Relaxed surfaces of Gd2WO6 (P212121)

Miller indices refer to the conventional cell with roughly a = 5.3 Å, b = 9.2 Å, c = 10.0 Å. A slab's termination, or an adsorbate's site, needn't be the most stable one. Unless it was free, the lattice is the bulk crystal's, which may come from another functional.

A (120) slab with H added as an adsorbate (Gd24HO72W12, net moment 1 μB), relaxed in r2SCAN with the first 34 atoms held:
109
Lattice="10.0153 0 0 0 13.9811 0 0 0 25.8912" pbc="T T F"
O 2.23 0.544 6.505
O 0.429 9.107 6.456
O 9.685 12.44 7.037
O 3.658 2.855 7.2
O 2.618 6.472 7.198
O 7.366 3.195 7.429
O 0.098 6.515 7.379
W 1.384 7.941 7.407
O 2.983 9.003 7.358
O 4.529 13.449 7.367
O 5.636 9.766 7.541
W 3.501 1.082 7.641
O 0.059 2.608 7.643
Gd 3.779 11.14 7.654
Gd 0.345 0.214 7.895
Gd 1.251 4.586 7.861
O 6.452 6.078 7.904
Gd 4.682 7.405 7.989
Gd 9.653 10.69 8.13
Gd 5.452 3.817 8.496
O 8.182 0.913 8.686
W 8.532 2.786 8.743
O 7.97 8.946 8.763
O 7.556 11.531 8.77
O 1.877 11.573 8.773
O 5.004 1.44 8.947
Gd 8.276 6.592 8.877
Gd 6.316 13.531 8.896
O 2.397 0.984 9.062
O 9.339 4.584 9.104
O 0.953 8.408 9.067
W 6.531 9.999 9.18
O 4.288 5.605 9.299
O 5.034 11.488 9.378
O 5.291 8.618 9.793
O 1.999 4.525 9.902
O 7.132 3.41 9.965
O 0.318 13.232 9.975
O 9.618 2.324 10.384
O 0.066 10.516 10.542
W 1.514 11.873 10.631
O 4.368 3.457 10.792
Gd 3.721 1.213 11.037
W 3.466 5.222 10.967
O 7.348 7.049 11.001
O 5.662 13.719 11.024
O 3.167 7.078 11.083
O 6.747 10.293 11.094
O 2.612 10.417 11.107
O 2.924 12.98 11.111
O 9.938 6.515 11.196
Gd 1.313 8.48 11.324
Gd 0.287 4.182 11.414
Gd 4.659 11.422 11.649
Gd 9.677 0.563 11.736
Gd 5.327 7.822 11.975
Gd 6.332 3.506 12.135
O 4.93 5.493 12.204
O 7.915 12.986 12.241
O 1.781 1.599 12.29
O 7.623 1.564 12.303
Gd 8.702 10.798 12.346
O 2.324 4.883 12.41
W 8.509 6.763 12.446
O 0.667 12.258 12.359
O 8.194 4.909 12.456
O 9.343 8.572 12.61
W 6.513 0.11 12.762
O 5.096 1.488 12.858
O 4.614 9.672 13.026
O 2.091 8.672 13.413
O 5.286 12.741 13.393
O 0.282 3.269 13.515
O 7.066 7.424 13.538
O 0.023 0.462 14.015
O 9.544 6.415 14.056
W 1.532 1.928 14.194
O 4.333 7.407 14.238
O 5.654 3.826 14.314
O 7.375 11.051 14.343
Gd 3.658 5.205 14.351
O 9.952 10.581 14.417
Gd 1.296 12.429 14.502
O 2.546 0.408 14.64
O 6.859 0.36 14.62
O 2.965 2.975 14.595
W 3.517 9.161 14.647
O 3.135 11.034 14.742
Gd 0.378 8.352 14.832
Gd 4.66 1.298 15.28
Gd 9.628 4.487 15.272
Gd 5.296 11.772 15.475
Gd 6.245 7.408 15.603
Gd 8.757 0.891 15.713
O 7.994 2.965 15.717
O 1.667 5.613 15.675
O 0.625 2.237 15.819
O 5.03 9.37 15.78
W 8.453 10.967 15.787
O 2.328 8.68 15.936
W 6.374 4.089 16.033
O 7.68 5.524 16.146
O 5.078 5.611 16.099
O 9.524 12.513 16.065
O 8.665 9.203 16.236
O 4.646 13.518 16.359
H 2.032 5.826 16.543
O 5.529 2.8 16.935
O 7.165 11.468 16.907

A (120) slab with H added as an adsorbate (Gd24HO72W12, net moment 1 μB), relaxed in r2SCAN with the first 34 atoms held:
109
Lattice="10.0153 0 0 0 13.9811 0 0 0 25.8912" pbc="T T F"
O 2.23 0.544 6.505
O 0.429 9.107 6.456
O 9.685 12.44 7.037
O 3.658 2.855 7.2
O 2.618 6.472 7.198
O 7.366 3.195 7.429
O 0.098 6.515 7.379
W 1.384 7.941 7.407
O 2.983 9.003 7.358
O 4.529 13.449 7.367
O 5.636 9.766 7.541
W 3.501 1.082 7.641
O 0.059 2.608 7.643
Gd 3.779 11.14 7.654
Gd 0.345 0.214 7.895
Gd 1.251 4.586 7.861
O 6.452 6.078 7.904
Gd 4.682 7.405 7.989
Gd 9.653 10.69 8.13
Gd 5.452 3.817 8.496
O 8.182 0.913 8.686
W 8.532 2.786 8.743
O 7.97 8.946 8.763
O 7.556 11.531 8.77
O 1.877 11.573 8.773
O 5.004 1.44 8.947
Gd 8.276 6.592 8.877
Gd 6.316 13.531 8.896
O 2.397 0.984 9.062
O 9.339 4.584 9.104
O 0.953 8.408 9.067
W 6.531 9.999 9.18
O 4.288 5.605 9.299
O 5.034 11.488 9.378
O 5.277 8.635 9.789
O 7.12 3.402 9.949
O 1.994 4.519 9.913
O 0.318 13.233 9.977
O 9.603 2.327 10.39
O 0.072 10.515 10.552
W 1.509 11.87 10.633
O 4.35 3.44 10.767
Gd 3.699 1.221 11.04
W 3.472 5.221 10.978
O 7.314 7.078 10.965
O 5.66 13.712 11.031
O 3.155 7.077 11.066
O 6.761 10.312 11.085
O 2.61 10.426 11.139
O 2.91 12.99 11.131
O 9.935 6.526 11.21
Gd 1.31 8.473 11.349
Gd 0.283 4.182 11.433
Gd 4.673 11.448 11.644
Gd 9.668 0.562 11.737
Gd 5.298 7.802 11.944
Gd 6.321 3.509 12.056
O 4.936 5.469 12.18
O 7.613 1.566 12.275
O 1.742 1.694 12.303
O 8.158 4.915 12.318
O 7.917 12.986 12.265
O 2.309 4.913 12.418
W 8.463 6.769 12.413
Gd 8.705 10.777 12.362
O 0.652 12.267 12.362
O 9.341 8.55 12.636
W 6.513 0.118 12.767
O 5.071 1.472 12.853
O 4.677 9.68 12.992
O 5.333 12.73 13.425
O 6.992 7.465 13.474
O 2.06 8.534 13.467
O 0.265 3.369 13.605
O 0.02 0.514 14.014
O 9.281 6.379 14.096
W 1.519 2.006 14.212
O 5.956 3.601 14.323
O 4.301 7.415 14.273
O 0.004 10.562 14.448
O 7.421 11.019 14.353
Gd 3.238 5.413 14.512
W 3.545 9.249 14.541
Gd 1.302 12.464 14.489
O 6.881 0.429 14.622
O 2.543 0.472 14.63
O 2.957 3.056 14.628
O 3.166 11.078 14.711
Gd 0.401 8.157 14.897
Gd 4.643 1.29 15.275
Gd 9.666 4.582 15.415
O 1.422 5.912 15.523
Gd 6.208 7.445 15.534
Gd 5.378 11.749 15.521
Gd 8.779 0.864 15.74
O 5.068 9.383 15.812
W 8.536 10.929 15.767
O 0.619 2.239 15.852
O 7.97 2.993 16.04
W 6.368 4.067 15.987
O 5.073 5.486 16.016
O 9.565 12.542 16.037
O 2.307 8.76 16.105
O 7.601 5.525 16.21
O 8.699 9.167 16.235
O 4.679 13.515 16.36
O 5.417 2.893 16.936
H 2.739 8.553 16.939
O 7.269 11.485 16.904

A (120) slab with H added as an adsorbate (Gd24HO72W12, net moment 1 μB), relaxed in r2SCAN with the first 34 atoms held:
109
Lattice="10.0153 0 0 0 13.9811 0 0 0 25.8912" pbc="T T F"
O 2.23 0.544 6.505
O 0.429 9.107 6.456
O 9.685 12.44 7.037
O 3.658 2.855 7.2
O 2.618 6.472 7.198
O 7.366 3.195 7.429
O 0.098 6.515 7.379
W 1.384 7.941 7.407
O 2.983 9.003 7.358
O 4.529 13.449 7.367
O 5.636 9.766 7.541
W 3.501 1.082 7.641
O 0.059 2.608 7.643
Gd 3.779 11.14 7.654
Gd 0.345 0.214 7.895
Gd 1.251 4.586 7.861
O 6.452 6.078 7.904
Gd 4.682 7.405 7.989
Gd 9.653 10.69 8.13
Gd 5.452 3.817 8.496
O 8.182 0.913 8.686
W 8.532 2.786 8.743
O 7.97 8.946 8.763
O 7.556 11.531 8.77
O 1.877 11.573 8.773
O 5.004 1.44 8.947
Gd 8.276 6.592 8.877
Gd 6.316 13.531 8.896
O 2.397 0.984 9.062
O 9.339 4.584 9.104
O 0.953 8.408 9.067
W 6.531 9.999 9.18
O 4.288 5.605 9.299
O 5.034 11.488 9.378
O 5.279 8.63 9.789
O 7.123 3.404 9.948
O 1.996 4.523 9.913
O 0.321 13.231 9.972
O 9.614 2.324 10.384
O 0.069 10.515 10.566
W 1.501 11.863 10.637
O 4.357 3.445 10.766
Gd 3.712 1.213 11.031
W 3.473 5.222 10.977
O 7.326 7.087 10.975
O 5.663 13.718 11.019
O 3.162 7.077 11.07
O 6.751 10.302 11.093
O 2.616 10.42 11.118
O 2.906 12.985 11.142
O 9.95 6.525 11.207
Gd 1.316 8.487 11.34
Gd 0.285 4.179 11.429
Gd 4.663 11.435 11.647
Gd 9.681 0.556 11.725
Gd 6.328 3.518 12.05
Gd 5.297 7.817 11.958
O 7.627 1.574 12.248
O 4.928 5.469 12.204
O 7.925 12.992 12.241
O 1.76 1.697 12.297
O 8.168 4.917 12.31
O 2.31 4.908 12.416
W 8.486 6.773 12.412
Gd 8.683 10.777 12.411
O 0.655 12.265 12.368
O 9.372 8.541 12.646
W 6.531 0.13 12.744
O 5.087 1.483 12.839
O 4.613 9.673 13.013
O 2.135 8.57 13.445
O 5.332 12.751 13.398
O 7.008 7.473 13.478
O 0.281 3.364 13.606
O 0.051 0.508 13.998
O 9.287 6.364 14.098
W 1.545 2.002 14.2
O 6.014 3.554 14.332
O 4.343 7.404 14.287
O 0.068 10.545 14.427
O 7.453 11.066 14.415
Gd 3.284 5.397 14.49
Gd 1.348 12.466 14.487
O 6.906 0.434 14.596
O 2.574 0.469 14.623
O 2.986 3.051 14.615
W 3.536 9.205 14.651
O 3.191 11.073 14.707
Gd 0.481 8.122 14.897
Gd 4.674 1.281 15.256
Gd 9.7 4.575 15.409
Gd 5.397 11.749 15.442
O 1.454 5.921 15.476
Gd 6.26 7.386 15.523
Gd 8.817 0.836 15.718
O 0.65 2.225 15.843
O 5.08 9.369 15.755
W 8.699 10.859 15.784
W 6.412 4.031 15.995
O 5.117 5.453 15.993
O 2.374 8.792 15.97
O 8.014 2.978 16.073
O 9.611 12.558 16.071
O 7.633 5.508 16.212
O 8.758 9.105 16.256
O 4.745 13.509 16.35
O 5.445 2.871 16.942
O 7.183 11.498 17.001
H 7.319 11.785 17.907

A (120) slab with H added as an adsorbate (Gd24HO72W12, net moment 1 μB), relaxed in r2SCAN with the first 34 atoms held:
109
Lattice="10.0153 0 0 0 13.9811 0 0 0 25.8912" pbc="T T F"
O 2.23 0.544 6.505
O 0.429 9.107 6.456
O 9.685 12.44 7.037
O 3.658 2.855 7.2
O 2.618 6.472 7.198
O 7.366 3.195 7.429
O 0.098 6.515 7.379
W 1.384 7.941 7.407
O 2.983 9.003 7.358
O 4.529 13.449 7.367
O 5.636 9.766 7.541
W 3.501 1.082 7.641
O 0.059 2.608 7.643
Gd 3.779 11.14 7.654
Gd 0.345 0.214 7.895
Gd 1.251 4.586 7.861
O 6.452 6.078 7.904
Gd 4.682 7.405 7.989
Gd 9.653 10.69 8.13
Gd 5.452 3.817 8.496
O 8.182 0.913 8.686
W 8.532 2.786 8.743
O 7.97 8.946 8.763
O 7.556 11.531 8.77
O 1.877 11.573 8.773
O 5.004 1.44 8.947
Gd 8.276 6.592 8.877
Gd 6.316 13.531 8.896
O 2.397 0.984 9.062
O 9.339 4.584 9.104
O 0.953 8.408 9.067
W 6.531 9.999 9.18
O 4.288 5.605 9.299
O 5.034 11.488 9.378
O 5.277 8.625 9.785
O 1.993 4.535 9.916
O 7.12 3.404 9.956
O 0.328 13.234 9.977
O 9.583 2.322 10.403
O 0.083 10.518 10.552
W 1.527 11.879 10.629
O 4.359 3.463 10.762
Gd 3.71 1.23 11.043
W 3.479 5.232 10.98
O 7.332 7.098 10.988
O 5.674 13.682 11.01
O 3.159 7.09 11.082
O 6.744 10.292 11.092
O 2.629 10.428 11.115
O 2.931 12.998 11.103
O 9.951 6.525 11.235
Gd 1.308 8.5 11.333
Gd 0.288 4.175 11.434
Gd 4.676 11.462 11.639
Gd 9.661 0.538 11.751
Gd 5.295 7.845 11.955
Gd 6.325 3.523 12.062
O 4.938 5.488 12.196
O 1.741 1.701 12.32
Gd 8.701 10.829 12.341
O 7.991 12.971 12.285
O 7.636 1.588 12.387
O 2.315 4.914 12.419
O 8.179 4.93 12.36
W 8.484 6.789 12.431
O 0.705 12.275 12.365
O 9.367 8.559 12.649
W 6.505 0.14 12.736
O 5.021 1.566 12.851
O 4.612 9.712 13.035
O 5.24 12.8 13.43
O 6.976 7.475 13.49
O 2.108 8.66 13.452
O 0.307 3.406 13.624
O 0.068 0.517 14.031
O 9.26 6.44 14.145
W 1.523 2.008 14.229
O 4.294 7.429 14.304
O 7.412 10.966 14.347
O 5.975 3.57 14.351
O 10.005 10.605 14.44
Gd 3.234 5.402 14.503
Gd 1.33 12.484 14.488
O 2.993 3.054 14.632
O 2.598 0.486 14.655
W 3.512 9.231 14.652
O 6.814 0.402 14.764
O 3.191 11.112 14.76
Gd 0.44 8.213 14.908
Gd 4.691 1.393 15.107
Gd 9.676 4.614 15.408
Gd 5.417 11.726 15.387
O 1.43 5.945 15.497
Gd 6.206 7.387 15.521
Gd 8.724 0.858 15.699
O 5.096 9.424 15.736
W 8.552 10.966 15.768
O 0.63 2.261 15.851
W 6.381 4.052 16.015
O 5.069 5.458 16.01
O 2.367 8.819 15.981
O 7.991 3.023 16.077
O 9.575 12.562 16.055
O 7.586 5.538 16.232
O 8.791 9.253 16.324
O 4.621 13.513 16.516
O 7.225 11.549 16.843
O 5.424 2.849 16.931
H 4.484 13.599 17.461

A (120) slab with H added as an adsorbate (Gd24HO72W12, net moment 1 μB), relaxed in r2SCAN with the first 34 atoms held:
109
Lattice="10.0153 0 0 0 13.9811 0 0 0 25.8912" pbc="T T F"
O 2.23 0.544 6.505
O 0.429 9.107 6.456
O 9.685 12.44 7.037
O 3.658 2.855 7.2
O 2.618 6.472 7.198
O 7.366 3.195 7.429
O 0.098 6.515 7.379
W 1.384 7.941 7.407
O 2.983 9.003 7.358
O 4.529 13.449 7.367
O 5.636 9.766 7.541
W 3.501 1.082 7.641
O 0.059 2.608 7.643
Gd 3.779 11.14 7.654
Gd 0.345 0.214 7.895
Gd 1.251 4.586 7.861
O 6.452 6.078 7.904
Gd 4.682 7.405 7.989
Gd 9.653 10.69 8.13
Gd 5.452 3.817 8.496
O 8.182 0.913 8.686
W 8.532 2.786 8.743
O 7.97 8.946 8.763
O 7.556 11.531 8.77
O 1.877 11.573 8.773
O 5.004 1.44 8.947
Gd 8.276 6.592 8.877
Gd 6.316 13.531 8.896
O 2.397 0.984 9.062
O 9.339 4.584 9.104
O 0.953 8.408 9.067
W 6.531 9.999 9.18
O 4.288 5.605 9.299
O 5.034 11.488 9.378
O 5.278 8.624 9.784
O 1.994 4.538 9.915
O 7.121 3.405 9.957
O 0.327 13.232 9.976
O 9.59 2.324 10.399
O 0.082 10.517 10.549
W 1.525 11.877 10.629
O 4.359 3.461 10.763
Gd 3.712 1.225 11.041
W 3.482 5.231 10.981
O 7.328 7.094 10.988
O 5.671 13.682 11.011
O 3.161 7.09 11.083
O 6.741 10.291 11.093
O 2.629 10.428 11.114
O 2.929 12.998 11.101
O 9.95 6.524 11.236
Gd 1.31 8.499 11.332
Gd 0.289 4.178 11.431
Gd 4.674 11.467 11.641
Gd 9.667 0.541 11.748
Gd 5.292 7.851 11.956
Gd 6.324 3.516 12.062
O 4.941 5.488 12.197
O 1.751 1.689 12.322
Gd 8.701 10.825 12.34
O 7.993 12.972 12.266
O 7.648 1.59 12.381
O 2.317 4.911 12.416
O 8.178 4.931 12.368
W 8.481 6.789 12.429
O 0.705 12.269 12.366
O 9.369 8.558 12.644
W 6.519 0.137 12.734
O 5.031 1.562 12.85
O 4.609 9.717 13.042
O 5.236 12.803 13.43
O 6.979 7.493 13.483
O 2.108 8.657 13.451
O 0.308 3.396 13.615
O 0.07 0.51 14.028
W 1.523 2.001 14.227
O 9.248 6.445 14.151
O 4.301 7.429 14.303
O 7.406 10.974 14.341
O 5.965 3.568 14.353
O 9.997 10.599 14.441
Gd 3.247 5.399 14.5
Gd 1.322 12.478 14.492
O 2.992 3.051 14.63
O 6.814 0.424 14.75
O 2.598 0.482 14.668
W 3.509 9.224 14.656
O 3.182 11.105 14.772
Gd 0.432 8.217 14.902
Gd 4.685 1.397 15.109
Gd 9.675 4.615 15.396
Gd 5.406 11.722 15.378
O 1.432 5.937 15.476
Gd 6.223 7.396 15.521
Gd 8.724 0.86 15.694
O 5.093 9.419 15.741
O 0.628 2.253 15.848
W 8.537 10.962 15.767
W 6.382 4.053 16.014
O 5.076 5.463 16.011
O 2.361 8.807 15.982
O 7.992 3.026 16.075
O 9.564 12.554 16.053
O 7.589 5.538 16.227
O 8.758 9.237 16.302
O 4.635 13.519 16.522
O 7.213 11.543 16.845
O 5.425 2.853 16.934
H 4.725 13.638 17.47
